Relaxed point defects in Y2Si2O7 (P-1)

Each is one defect in a periodic cell, named by the atoms that it adds and removes. Nearby atoms may have rearranged, and its site needn't be the most stable one. Unless it was free, the lattice is the bulk crystal's, which may come from another functional.

Cl in place of one O atom (ClO55Si16Y16, charge -2, atomic moments summing to 0.6 μB), loosely relaxed in r2SCAN:
88
Lattice="-6.3989 -6.6304 -0.0028 -6.8168 6.6374 0.0143 0.2058 0.9297 -11.9933" pbc="T T T"
O -6.401 -1.405 -11.073
O -6.634 5.266 -11.022
O -1.878 2.798 -10.855
O -8.46 2.8 -10.811
Y -5.943 -3.646 -10.65
Y -4.291 -0.308 -10.664
O -3.961 -2.569 -10.562
Y -10.911 -0.293 -10.628
Si -7.43 -0.198 -10.589
Si -0.89 -0.178 -10.615
Y -6.176 3.029 -10.574
O -4.203 4.069 -10.489
O -6.397 0.913 -9.981
O -8.836 -0.546 -9.901
Si -9.748 3.029 -9.874
Si -3.155 2.991 -9.889
O -6.282 -5.794 -9.838
O -2.135 -0.625 -9.706
O -10.615 1.701 -9.492
O -3.986 1.653 -9.506
O -5.798 -3.285 -8.388
O -4.674 -0.834 -8.384
O -9.109 -3.175 -8.307
O -9.277 3.568 -8.304
O -11.171 -0.778 -8.247
O -6.07 3.455 -8.239
Si -6.191 -1.665 -8.034
Y -5.784 1.143 -7.771
Y -8.674 -0.834 -7.687
Y -12.319 1.253 -7.74
O -7.994 1.332 -7.645
Y -2.572 -0.797 -7.51
O -1.372 1.196 -7.498
Si -5.653 4.762 -7.395
Si -2.448 2.318 -7.15
Si -9.048 2.399 -7.151
O -6.879 5.648 -6.766
O -3.765 1.455 -6.708
O -10.361 1.59 -6.651
O -6.495 -0.678 -6.533
O -4.68 4.281 -6.102
Cl -4.407 -2.442 -5.975
O -8.436 -3.528 -5.754
O -8.49 3.204 -5.82
O -9.041 -0.799 -5.391
O -2.394 -0.72 -5.192
O -6.113 -4.744 -5.076
O -6.264 1.965 -5.066
Si -10.431 -1.407 -4.906
O -11.425 -0.212 -4.556
Si -7.368 -3.86 -4.506
Y -4.083 1.973 -4.508
Si -7.533 2.821 -4.528
Y -7.065 -0.292 -4.424
Y -10.664 1.906 -4.43
Y -7.235 6.37 -4.421
O -4.775 -0.135 -4.276
Si -3.582 -1.179 -4.193
O -6.959 -2.511 -3.736
O -8.434 1.732 -3.694
O -3.968 4.123 -3.662
O -7.161 4.156 -3.699
O -1.841 1.681 -3.641
O -3.827 -2.668 -3.427
O -2.795 -0.769 -2.589
O -9.065 -0.721 -2.458
O -4.376 1.777 -2.344
O -6.743 6.599 -2.261
O -6.47 0.038 -2.204
O -10.947 1.564 -2.243
Si -9.906 -2.05 -2.082
Si -3.356 -2.195 -1.88
O -8.867 -3.125 -1.472
Y -6.906 -2.071 -1.384
Si -12.242 1.052 -1.43
Si -5.527 1.117 -1.438
O -8.999 3.5 -1.352
Y -7 4.522 -1.36
Y -8.753 1.182 -1.285
Y -2.353 1.282 -1.242
O -6.526 -4.421 -1.054
O -4.783 4.729 -1.116
O -4.616 -1.996 -0.942
O -6.644 2.227 -0.928
O -8.069 -0.559 -0.076
O -1.615 -0.609 -0.085
O -4.745 0.619 -0.112
O -11.745 0.516 0.009

Cl in place of one O atom (ClO55Si16Y16, charge +1), loosely relaxed in HSE06:
88
Lattice="-6.3989 -6.6304 -0.0028 -6.8168 6.6374 0.0143 0.2058 0.9297 -11.9933" pbc="T T T"
O -7.971 0.381 -11.982
O -4.966 1.46 -11.963
O -1.622 0.299 -11.925
O -11.532 1.496 -11.898
O -6.505 5.383 -11.079
O -6.232 -1.209 -11.003
Y -3.902 -0.325 -11.022
O -8.216 -3.733 -10.944
O -8.472 2.832 -10.911
Y -10.714 -0.335 -10.759
Y -5.968 -3.558 -10.618
Si -0.818 -0.164 -10.58
Y -6.167 3.022 -10.645
O -3.965 -2.581 -10.498
Si -7.363 -0.092 -10.549
O -4.182 4.032 -10.458
Si -9.733 2.961 -9.926
Si -3.083 2.955 -9.945
O -6.351 -5.681 -9.79
O -8.601 -0.708 -9.711
O -6.593 1.032 -9.658
O -1.945 -0.823 -9.648
O -3.814 1.553 -9.632
O -10.544 1.617 -9.485
O -8.99 -3.227 -8.353
O -11.097 -0.793 -8.288
Cl -4.506 -0.751 -8.316
O -9.23 3.417 -8.346
O -5.971 -3.292 -8.171
O -6.116 3.5 -8.233
Y -12.363 1.164 -7.738
Y -8.905 -0.994 -7.581
Y -5.927 1.408 -7.57
Y -1.946 -1.124 -7.498
O -8.121 1.118 -7.37
O -1.438 1.082 -7.407
Si -5.563 4.768 -7.419
Si -5.667 -2.095 -7.189
Si -9.137 2.315 -7.124
Si -2.469 2.27 -7.142
O -6.735 5.706 -6.793
O -6.788 -1.056 -6.735
O -10.522 1.711 -6.591
O -3.895 1.701 -6.641
O -4.619 4.317 -6.156
O -4.59 -2.407 -6.031
O -8.48 3.313 -5.964
O -8.292 -3.425 -5.895
O -2.609 -0.774 -5.387
O -9.239 -0.684 -5.343
O -6.34 1.948 -5.16
O -6.145 -4.746 -5.006
Si -10.568 -1.434 -4.832
Si -3.972 -1.443 -4.839
Si -7.592 2.855 -4.613
Si -7.395 -3.808 -4.545
O -5.009 -0.283 -4.502
O -11.639 -0.326 -4.433
Y -10.793 1.745 -4.351
Y -4.152 1.79 -4.397
Y -7.322 -0.282 -4.291
Y -0.699 -0.248 -4.24
O -8.52 1.76 -3.831
O -7.18 4.159 -3.772
O -3.765 -2.592 -3.678
O -6.998 -2.47 -3.747
O -1.933 1.739 -3.735
O -3.988 4.044 -3.665
O -2.404 -0.726 -2.558
O -9.059 -0.704 -2.533
Si -3.233 -2.066 -2.154
O -6.592 0.114 -2.23
O -10.918 1.567 -2.187
O -4.308 1.563 -2.225
Si -9.874 -2.049 -2.112
O -6.815 6.745 -2.122
O -8.812 -3.104 -1.514
O -9.013 3.508 -1.517
Si -5.606 1.107 -1.402
Y -7.045 4.558 -1.386
Y -6.862 -2.024 -1.345
Si -12.201 1.123 -1.335
Y -8.774 1.252 -1.29
Y -2.158 1.29 -1.309
O -4.516 -1.846 -1.211
O -11.145 -1.853 -1.149
O -6.427 -4.295 -0.956
O -6.65 2.319 -0.99

Cl in place of one O atom (ClO55Si16Y16, atomic moments summing to 0.5 μB), loosely relaxed in HSE06:
88
Lattice="-6.3989 -6.6304 -0.0028 -6.8168 6.6374 0.0143 0.2058 0.9297 -11.9933" pbc="T T T"
O -4.935 1.478 -11.981
O -1.588 0.328 -11.918
O -11.502 1.512 -11.893
O -6.491 5.387 -11.082
O -6.238 -1.209 -11.045
Y -3.897 -0.298 -10.967
O -8.165 -3.677 -10.916
O -8.418 2.841 -10.921
Y -10.721 -0.306 -10.758
Y -5.928 -3.526 -10.571
O -3.911 -2.598 -10.563
Si -0.794 -0.153 -10.577
Si -7.368 -0.1 -10.579
Y -6.12 3.024 -10.635
O -4.147 4.075 -10.482
Si -9.685 2.968 -9.94
Si -3.05 3.009 -9.947
O -6.301 -5.683 -9.796
O -1.923 -0.804 -9.652
O -8.6 -0.709 -9.728
O -6.596 1.03 -9.711
O -3.782 1.611 -9.664
O -10.477 1.615 -9.495
Cl -4.59 -0.813 -8.462
O -9.207 3.443 -8.358
O -9.009 -3.188 -8.325
O -11.122 -0.811 -8.268
O -6.065 3.435 -8.262
O -5.957 -3.32 -8.157
Y -12.403 1.134 -7.713
Y -8.925 -0.934 -7.593
Y -5.934 1.283 -7.602
Y -2.115 -1.059 -7.502
O -8.142 1.145 -7.394
O -1.468 1.118 -7.43
Si -5.615 4.73 -7.43
Si -2.538 2.266 -7.154
Si -9.148 2.349 -7.13
O -6.825 5.657 -6.862
Si -5.952 -2.412 -6.809
O -6.793 -1.003 -6.732
O -3.947 1.631 -6.703
O -10.53 1.716 -6.604
O -4.445 -2.305 -6.111
O -4.695 4.295 -6.133
O -8.505 3.304 -5.932
O -8.509 -3.532 -5.781
O -9.247 -0.714 -5.354
O -2.587 -0.677 -5.326
O -6.339 1.93 -5.141
O -6.146 -4.803 -5.006
Si -10.585 -1.451 -4.843
Si -3.945 -1.409 -4.838
Si -7.376 -3.806 -4.576
Si -7.584 2.847 -4.608
O -4.999 -0.273 -4.476
O -11.631 -0.318 -4.446
Y -10.77 1.751 -4.356
Y -4.085 1.804 -4.44
Y -7.31 -0.269 -4.308
Y -0.687 -0.246 -4.217
O -6.998 -2.471 -3.75
O -8.516 1.754 -3.814
O -7.175 4.15 -3.76
O -3.752 -2.573 -3.678
O -1.868 1.745 -3.672
O -4.002 4.047 -3.655
O -9.063 -0.698 -2.543
O -2.379 -0.733 -2.527
O -4.298 1.565 -2.258
O -6.591 0.113 -2.227
O -10.914 1.576 -2.191
Si -3.23 -2.064 -2.143
Si -9.874 -2.041 -2.113
O -6.788 6.737 -2.103
O -8.813 -3.092 -1.505
O -9.012 3.504 -1.509
Y -6.844 -2.027 -1.359
Si -5.589 1.112 -1.423
Y -7.046 4.559 -1.38
Si -12.189 1.132 -1.324
Y -8.754 1.255 -1.304
Y -2.143 1.294 -1.318
O -4.511 -1.845 -1.202
O -11.14 -1.841 -1.145
O -6.42 -4.291 -0.956
O -6.631 2.324 -1.006
O -8.194 -0.554 -0.011

Cl in place of one O atom (ClO55Si16Y16, charge -1), loosely relaxed in HSE06:
88
Lattice="-6.3989 -6.6304 -0.0028 -6.8168 6.6374 0.0143 0.2058 0.9297 -11.9933" pbc="T T T"
O -1.566 0.356 -11.924
O -11.509 1.511 -11.873
O -6.239 -1.209 -11.053
O -6.49 5.393 -11.083
Y -3.886 -0.282 -10.988
O -8.131 -3.645 -10.886
O -8.399 2.852 -10.911
Y -10.734 -0.293 -10.739
O -3.898 -2.596 -10.579
Si -7.366 -0.1 -10.589
Si -0.785 -0.138 -10.579
Y -6.107 3.016 -10.629
Y -5.924 -3.506 -10.507
O -4.143 4.087 -10.499
Si -3.041 3.029 -9.959
Si -9.672 2.98 -9.939
O -6.289 -5.686 -9.771
O -1.924 -0.789 -9.665
O -8.6 -0.705 -9.733
O -6.604 1.031 -9.714
O -3.764 1.623 -9.703
O -10.463 1.63 -9.489
Cl -4.627 -0.84 -8.501
O -9.208 3.461 -8.35
O -9.05 -3.181 -8.323
O -6.064 3.416 -8.264
O -11.129 -0.812 -8.247
O -6.021 -3.336 -8.036
Y -12.436 1.146 -7.659
Y -8.918 -0.936 -7.595
Y -5.97 1.219 -7.591
Y -2.186 -1.024 -7.515
O -8.17 1.147 -7.409
O -1.503 1.125 -7.441
Si -5.64 4.72 -7.433
Si -2.6 2.253 -7.172
Si -9.16 2.359 -7.126
O -6.864 5.645 -6.886
O -3.99 1.561 -6.751
O -6.806 -0.989 -6.722
Si -6.1 -2.509 -6.598
O -10.534 1.723 -6.589
O -4.481 -2.273 -6.123
O -4.74 4.283 -6.122
O -8.503 3.295 -5.926
O -8.681 -3.601 -5.752
O -9.253 -0.745 -5.357
O -2.598 -0.664 -5.323
O -6.336 1.914 -5.147
O -6.095 -4.911 -5.035
Si -7.231 -3.68 -4.794
Si -10.587 -1.488 -4.837
Si -3.956 -1.416 -4.848
Si -7.568 2.839 -4.607
Y -3.968 1.784 -4.46
O -11.617 -0.358 -4.405
O -4.986 -0.273 -4.443
Y -7.29 -0.282 -4.313
Y -10.759 1.696 -4.345
Y -0.685 -0.203 -4.227
O -8.505 1.744 -3.811
O -7.172 4.144 -3.758
O -3.732 -2.583 -3.69
O -6.994 -2.462 -3.69
O -1.771 1.79 -3.735
O -3.996 4.022 -3.643
O -9.067 -0.695 -2.547
O -2.36 -0.728 -2.536
O -4.268 1.553 -2.27
Si -3.216 -2.06 -2.16
O -6.595 0.135 -2.231
O -10.896 1.576 -2.17
Si -9.872 -2.04 -2.111
O -6.779 6.758 -2.093
O -8.817 -3.084 -1.482
O -9.001 3.513 -1.51
Y -6.836 -2.033 -1.386
Si -5.57 1.124 -1.438
Y -2.086 1.323 -1.388
Y -7.038 4.573 -1.394
Si -12.176 1.144 -1.302
Y -8.724 1.258 -1.315
O -11.143 -1.827 -1.15
O -4.5 -1.832 -1.224
O -6.604 2.345 -1.02
O -6.397 -4.275 -0.934
O -8.192 -0.543 -0.016
O -5.154 0.549 0.002

N in place of one Si atom (NO56Si15Y16, charge +1), loosely relaxed in r2SCAN:
88
Lattice="-6.3989 -6.6304 -0.0028 -6.8168 6.6374 0.0143 0.2058 0.9297 -11.9933" pbc="T T T"
O -11.606 1.423 -11.943
O -6.332 -1.317 -11.073
O -6.577 5.295 -11.012
O -8.466 2.825 -10.908
O -1.858 2.834 -10.865
Y -5.925 -3.62 -10.61
Y -10.854 -0.274 -10.626
Si -7.423 -0.152 -10.623
Y -4.247 -0.248 -10.56
Si -0.824 -0.145 -10.586
Y -6.157 3.029 -10.608
O -3.956 -2.533 -10.507
O -4.181 4.108 -10.5
Si -9.709 3.036 -9.899
Si -3.123 3.051 -9.885
O -6.251 -5.76 -9.765
O -8.681 -0.65 -9.76
O -6.485 0.897 -9.805
O -2.092 -0.611 -9.714
O -10.561 1.706 -9.486
O -3.994 1.737 -9.475
O -4.615 -0.699 -8.387
O -5.871 -3.171 -8.29
O -8.997 -3.106 -8.318
O -9.178 3.537 -8.339
O -6.097 3.47 -8.269
O -11.155 -0.752 -8.232
Y -12.345 1.269 -7.67
Y -5.766 1.272 -7.704
Y -8.88 -0.834 -7.592
Si -5.45 -1.821 -7.52
Y -2.357 -0.852 -7.524
O -8.016 1.235 -7.48
O -1.399 1.211 -7.483
Si -5.674 4.773 -7.419
Si -9.031 2.418 -7.12
Si -2.444 2.365 -7.137
O -6.686 -0.968 -6.886
O -6.906 5.674 -6.82
O -3.807 1.611 -6.683
O -10.405 1.724 -6.621
O -4.295 -2.137 -6.392
O -4.698 4.29 -6.165
O -8.428 3.284 -5.855
O -8.338 -3.425 -5.82
O -9.168 -0.755 -5.366
O -2.576 -0.658 -5.221
O -6.106 -4.74 -5.135
O -6.285 1.921 -5.045
Si -10.526 -1.488 -4.883
Si -3.938 -1.518 -4.887
Si -7.356 -3.853 -4.545
O -5.006 -0.359 -4.542
O -11.55 -0.334 -4.487
Si -7.539 2.838 -4.52
Y -0.54 -0.279 -4.439
Y -4.068 1.666 -4.436
Y -10.686 1.798 -4.358
Y -7.232 -0.296 -4.333
O -3.856 -2.759 -3.919
O -6.978 -2.518 -3.731
O -8.444 1.738 -3.685
O -1.839 1.667 -3.695
O -3.961 3.999 -3.692
O -7.179 4.167 -3.67
O -9.01 -0.776 -2.534
O -2.764 -1.014 -2.222
O -6.516 0.018 -2.221
O -10.906 1.491 -2.173
O -4.299 1.562 -2.246
O -6.847 6.704 -2.24
Si -9.897 -2.088 -2.147
N -3.186 -2.001 -1.595
O -8.86 -3.133 -1.474
Y -6.935 -2.085 -1.429
Si -12.245 1.067 -1.394
Si -5.588 1.081 -1.413
Y -6.947 4.594 -1.369
Y -8.791 1.147 -1.314
O -9.207 3.682 -1.349
O -11.167 -1.861 -1.193
Y -2.211 1.313 -1.207
O -4.338 -2.028 -1.114
O -6.456 -4.333 -1.006
O -6.687 2.27 -1.017
O -8.177 -0.571 -0.062
O -1.538 -0.546 -0.039
O -5.06 0.518 0.005

N in place of one Si atom (NO56Si15Y16, charge -1), loosely relaxed in r2SCAN:
88
Lattice="-6.3989 -6.6304 -0.0028 -6.8168 6.6374 0.0143 0.2058 0.9297 -11.9933" pbc="T T T"
O -11.418 1.542 -11.975
O -6.355 -1.363 -11.1
O -6.581 5.27 -11.006
O -1.878 2.828 -10.853
Y -4.203 -0.317 -10.779
O -8.445 2.791 -10.801
Y -5.986 -3.618 -10.7
Y -10.888 -0.289 -10.656
Si -7.399 -0.162 -10.653
Si -0.796 -0.147 -10.587
Y -6.157 2.987 -10.619
O -3.962 -2.559 -10.467
O -4.204 4.074 -10.428
Si -9.726 3.011 -9.859
Si -3.13 3.006 -9.859
O -6.204 -5.781 -9.775
O -8.694 -0.589 -9.795
O -6.371 0.799 -9.821
O -2.077 -0.642 -9.745
O -3.919 1.628 -9.462
O -10.574 1.687 -9.414
O -6.168 -3.09 -8.558
O -9.054 -3.103 -8.284
O -9.188 3.495 -8.289
O -6.024 3.381 -8.216
O -4.506 -0.936 -8.067
O -11.195 -0.801 -8.147
Y -5.451 -5.163 -7.685
Y -5.658 1.117 -7.739
Y -2.275 -0.862 -7.61
Y -8.939 -0.72 -7.592
O -1.365 1.228 -7.474
O -7.861 1.254 -7.534
Si -5.547 -2.075 -7.43
Si -5.703 4.709 -7.35
Si -8.969 2.334 -7.127
Si -2.439 2.361 -7.135
O -6.691 -1.049 -6.787
O -7.004 5.516 -6.776
O -10.193 1.366 -6.676
O -3.795 1.606 -6.659
O -4.841 -3.178 -6.485
O -4.774 4.256 -6.014
O -8.405 -3.457 -5.771
O -8.539 3.221 -5.811
O -9.156 -0.846 -5.355
O -2.754 -0.546 -5.293
N -3.964 -1.014 -5.159
O -6.316 1.846 -5.06
O -6.238 -4.843 -5.009
Si -10.587 -1.363 -4.829
O -11.593 -0.18 -4.56
O -4.734 -0.192 -4.606
Si -7.404 -3.847 -4.501
Y -10.837 2.14 -4.522
Y -4.106 2.086 -4.462
Si -7.568 2.775 -4.525
Y -7.273 -0.32 -4.34
Y -0.646 -0.3 -4.26
O -6.972 -2.497 -3.751
O -8.489 1.688 -3.728
O -7.131 4.105 -3.73
O -1.94 1.747 -3.639
O -4.049 4.17 -3.582
O -3.88 -2.635 -3.527
O -2.368 -0.769 -2.492
O -8.992 -0.724 -2.492
O -6.408 0.014 -2.316
O -10.922 1.55 -2.323
O -4.332 1.648 -2.325
O -6.704 6.638 -2.216
Si -3.297 -2.082 -2.126
Si -9.873 -2.011 -2.029
O -8.828 -3.105 -1.464
Si -5.57 1.108 -1.451
Y -6.807 -2.069 -1.435
Si -12.166 1.083 -1.438
O -9.053 3.507 -1.418
Y -7.109 4.561 -1.371
Y -2.24 1.247 -1.311
Y -8.857 1.274 -1.339
O -6.455 -4.377 -1.071
O -11.136 -1.833 -1.047
O -4.495 -1.815 -1.042
O -6.686 2.249 -1.023
O -8.042 -0.486 -0.084
O -1.504 -0.511 -0.015
O -4.992 0.64 -0.01

N in place of one Si atom (NO56Si15Y16, charge -3), loosely relaxed in r2SCAN:
88
Lattice="-6.3989 -6.6304 -0.0028 -6.8168 6.6374 0.0143 0.2058 0.9297 -11.9933" pbc="T T T"
O -4.751 1.555 -11.986
O -11.515 1.471 -11.889
O -6.353 -1.407 -10.97
O -6.574 5.226 -11.008
O -8.419 2.794 -10.762
O -1.832 2.801 -10.783
Y -10.881 -0.328 -10.67
Y -4.196 -0.345 -10.657
Y -5.954 -3.663 -10.614
Si -7.361 -0.152 -10.633
Si -0.797 -0.185 -10.598
Y -6.119 2.929 -10.625
O -4.178 4.05 -10.47
O -3.945 -2.643 -10.44
O -8.733 -0.569 -9.913
O -2.075 -0.636 -9.752
O -13.006 0.804 -9.755
O -6.403 0.833 -9.761
Si -9.689 2.973 -9.784
Si -3.117 3.002 -9.84
O -10.447 1.586 -9.379
O -3.949 1.658 -9.449
O -5.675 -3.357 -8.333
O -9.059 -3.066 -8.295
O -4.473 -0.869 -8.275
O -11.176 -0.811 -8.286
O -6.056 3.397 -8.258
O -9.196 3.545 -8.228
Y -8.959 -0.702 -7.693
Y -5.662 1.165 -7.655
Si -5.519 -1.941 -7.588
O -6.904 -1.152 -7.605
Y -12.316 1.183 -7.634
O -1.357 1.331 -7.563
Y -2.322 -0.741 -7.479
O -7.952 1.287 -7.393
Si -5.67 4.72 -7.432
Si -2.413 2.443 -7.085
Si -8.988 2.442 -7.01
O -6.902 5.66 -6.919
O -10.38 1.735 -6.571
O -3.74 1.684 -6.597
O -4.919 -2.255 -6.053
O -4.733 4.332 -6.143
O -8.212 -3.329 -5.844
O -5.553 -0.026 -5.78
O -8.438 3.282 -5.723
O -9.154 -0.771 -5.429
O -2.429 -0.457 -5.41
O -6.149 -4.728 -5.05
N -5.261 -1.211 -5.068
Si -10.541 -1.433 -4.875
O -6.263 1.958 -4.724
O -11.543 -0.216 -4.59
Si -7.415 -3.839 -4.498
Y -0.596 -0.283 -4.356
Y -3.953 0.684 -4.369
Si -7.536 2.835 -4.37
Y -7.309 -0.324 -4.292
Y -10.799 2.051 -4.326
O -1.865 1.653 -3.685
O -7.132 -2.554 -3.595
O -8.552 1.784 -3.602
O -7.222 4.22 -3.599
O -3.952 4.187 -3.614
O -4.076 -2.782 -3.292
O -2.752 -0.647 -2.496
O -8.914 -0.701 -2.417
O -6.17 -0.056 -2.391
O -4.24 1.676 -2.287
O -10.9 1.391 -2.185
O -6.79 6.651 -2.183
Si -9.826 -2.029 -2.086
Si -3.397 -2.087 -2.02
Si -5.48 1.096 -1.459
O -8.807 -3.089 -1.394
Y -6.759 -2.087 -1.413
Si -12.212 1.024 -1.36
O -9.028 3.591 -1.369
Y -7.022 4.538 -1.36
Y -8.832 1.307 -1.262
Y -2.216 1.273 -1.313
O -11.099 -1.813 -1.09
O -6.655 2.199 -1.06
O -6.426 -4.381 -0.99
O -4.524 -1.903 -0.846
O -7.846 -0.428 -0.088
O -1.454 -0.525 -0.037

N in place of one Si atom (NO56Si15Y16, charge -2, atomic moments summing to 0.8 μB), loosely relaxed in r2SCAN:
88
Lattice="-6.3989 -6.6304 -0.0028 -6.8168 6.6374 0.0143 0.2058 0.9297 -11.9933" pbc="T T T"
O -4.824 1.539 -11.974
O -1.344 0.395 -11.938
O -11.437 1.507 -11.932
O -6.369 -1.355 -11.074
O -6.597 5.267 -10.964
O -8.269 -3.784 -10.851
Y -5.976 -3.617 -10.696
Y -4.207 -0.317 -10.708
O -8.416 2.8 -10.709
Y -10.919 -0.277 -10.615
Si -7.405 -0.147 -10.633
Y -6.148 2.984 -10.595
O -3.954 -2.567 -10.46
Si -0.819 -0.158 -10.518
O -4.197 4.103 -10.437
Si -3.123 3.041 -9.86
O -6.204 -5.77 -9.76
O -8.714 -0.561 -9.788
O -6.393 0.814 -9.786
Si -9.719 3.03 -9.806
O -2.086 -0.636 -9.65
O -3.936 1.678 -9.477
O -10.568 1.701 -9.37
O -6.19 -3.098 -8.584
O -9.044 -3.048 -8.288
O -4.59 -0.901 -8.189
O -11.249 -0.761 -8.175
O -6.054 3.412 -8.215
O -9.241 3.542 -8.223
Y -5.487 -5.122 -7.65
Y -5.7 1.138 -7.692
Y -9.004 -0.667 -7.581
Si -5.593 -2.039 -7.489
Y -2.375 -0.797 -7.472
O -7.906 1.297 -7.502
O -1.375 1.275 -7.525
Si -5.731 4.742 -7.349
Si -2.44 2.401 -7.151
Si -9.004 2.378 -7.077
O -6.772 -1.034 -6.884
O -3.82 1.675 -6.737
O -7.024 5.531 -6.734
O -10.229 1.406 -6.627
O -4.91 -3.1 -6.485
O -4.741 4.307 -6.07
O -8.547 3.239 -5.753
O -8.399 -3.516 -5.732
N -3.752 -0.901 -5.445
O -9.114 -0.867 -5.34
O -2.625 -0.131 -5.21
O -6.283 1.868 -5.061
O -6.202 -4.874 -5.029
O -4.803 -0.265 -4.938
Si -10.54 -1.424 -4.815
Si -7.356 -3.87 -4.485
O -11.536 -0.24 -4.48
Y -3.981 1.841 -4.461
Y -10.815 2.115 -4.462
Si -7.537 2.763 -4.5
Y -7.166 -0.362 -4.41
Y -0.597 -0.34 -4.24
O -6.922 -2.508 -3.761
O -8.452 1.654 -3.721
O -7.121 4.085 -3.683
O -3.995 4.056 -3.614
O -1.833 1.76 -3.539
O -3.925 -2.713 -3.436
O -8.975 -0.798 -2.484
O -2.343 -0.841 -2.429
O -6.412 0.01 -2.326
O -10.886 1.45 -2.286
O -4.282 1.555 -2.299
O -6.733 6.634 -2.151
Si -3.314 -2.13 -2.076
Si -9.876 -2.083 -2.046
O -8.823 -3.144 -1.422
Y -6.813 -2.073 -1.428
Si -12.149 1.053 -1.401
Si -5.554 1.078 -1.437
Y -8.796 1.22 -1.39
O -9.067 3.45 -1.366
Y -2.187 1.206 -1.294
Y -7.147 4.543 -1.327
O -11.158 -1.872 -1.092
O -6.405 -4.371 -1.047
O -4.502 -1.825 -0.986
O -6.658 2.24 -1.028
O -8.025 -0.47 -0.071

N in place of one Si atom (NO56Si15Y16, atomic moments summing to 0.8 μB), loosely relaxed in r2SCAN:
88
Lattice="-6.3989 -6.6304 -0.0028 -6.8168 6.6374 0.0143 0.2058 0.9297 -11.9933" pbc="T T T"
O -1.28 0.45 -11.982
O -4.865 1.515 -11.972
O -11.565 1.45 -11.931
O -6.322 -1.313 -11.07
O -6.565 5.3 -11
O -8.256 -3.776 -10.852
O -8.463 2.811 -10.887
Y -10.841 -0.287 -10.657
Y -4.185 -0.283 -10.662
Y -5.944 -3.624 -10.618
Si -7.416 -0.143 -10.642
Si -0.796 -0.139 -10.562
Y -6.163 3.031 -10.624
O -3.969 -2.576 -10.473
O -4.187 4.103 -10.477
Si -9.709 3.005 -9.882
Si -3.127 3.041 -9.878
O -8.673 -0.658 -9.781
O -6.503 0.915 -9.814
O -6.223 -5.762 -9.736
O -2.07 -0.626 -9.714
O -10.517 1.656 -9.453
O -3.97 1.708 -9.483
O -4.619 -0.713 -8.449
O -5.865 -3.198 -8.293
O -9.009 -3.108 -8.307
O -9.171 3.529 -8.332
O -6.087 3.454 -8.271
O -11.147 -0.771 -8.212
Y -5.754 1.246 -7.744
Si -5.443 -1.826 -7.566
Y -8.88 -0.821 -7.612
Y -12.338 1.247 -7.648
Y -2.373 -0.852 -7.535
O -8.007 1.233 -7.466
O -1.4 1.212 -7.486
Si -5.679 4.754 -7.412
Si -9.022 2.418 -7.111
Si -2.451 2.357 -7.135
O -6.686 -0.977 -6.942
O -6.917 5.662 -6.839
O -3.813 1.593 -6.692
O -10.399 1.731 -6.609
O -4.282 -2.102 -6.436
O -4.721 4.262 -6.146
O -8.412 3.292 -5.86
O -8.357 -3.44 -5.809
O -9.179 -0.768 -5.38
O -2.583 -0.651 -5.241
O -6.122 -4.748 -5.133
O -6.29 1.913 -5.026
Si -10.537 -1.496 -4.879
Si -3.948 -1.506 -4.909
O -5.026 -0.355 -4.571
Si -7.364 -3.856 -4.539
O -11.573 -0.339 -4.517
Si -7.54 2.839 -4.518
Y -0.571 -0.295 -4.405
Y -4.082 1.671 -4.433
Y -7.257 -0.287 -4.307
Y -10.694 1.78 -4.348
O -3.898 -2.779 -3.992
O -6.986 -2.516 -3.736
O -8.457 1.744 -3.694
O -1.845 1.663 -3.687
O -3.963 4.007 -3.68
O -7.173 4.166 -3.679
O -9.057 -0.73 -2.542
O -4.32 1.588 -2.255
O -2.672 -0.969 -2.203
O -6.501 0.015 -2.227
O -10.927 1.517 -2.178
O -6.825 6.702 -2.234
Si -9.894 -2.069 -2.125
N -3.222 -2.056 -1.695
O -8.832 -3.115 -1.484
Y -6.851 -2.099 -1.42
Si -12.242 1.068 -1.381
Si -5.601 1.097 -1.415
Y -7.06 4.605 -1.365
Y -8.831 1.227 -1.288
Y -2.234 1.271 -1.23
O -9.163 3.67 -1.235
O -4.779 4.762 -1.171
O -6.468 -4.352 -0.992
O -4.332 -1.92 -0.983
O -6.708 2.276 -1.027
O -8.152 -0.554 -0.081
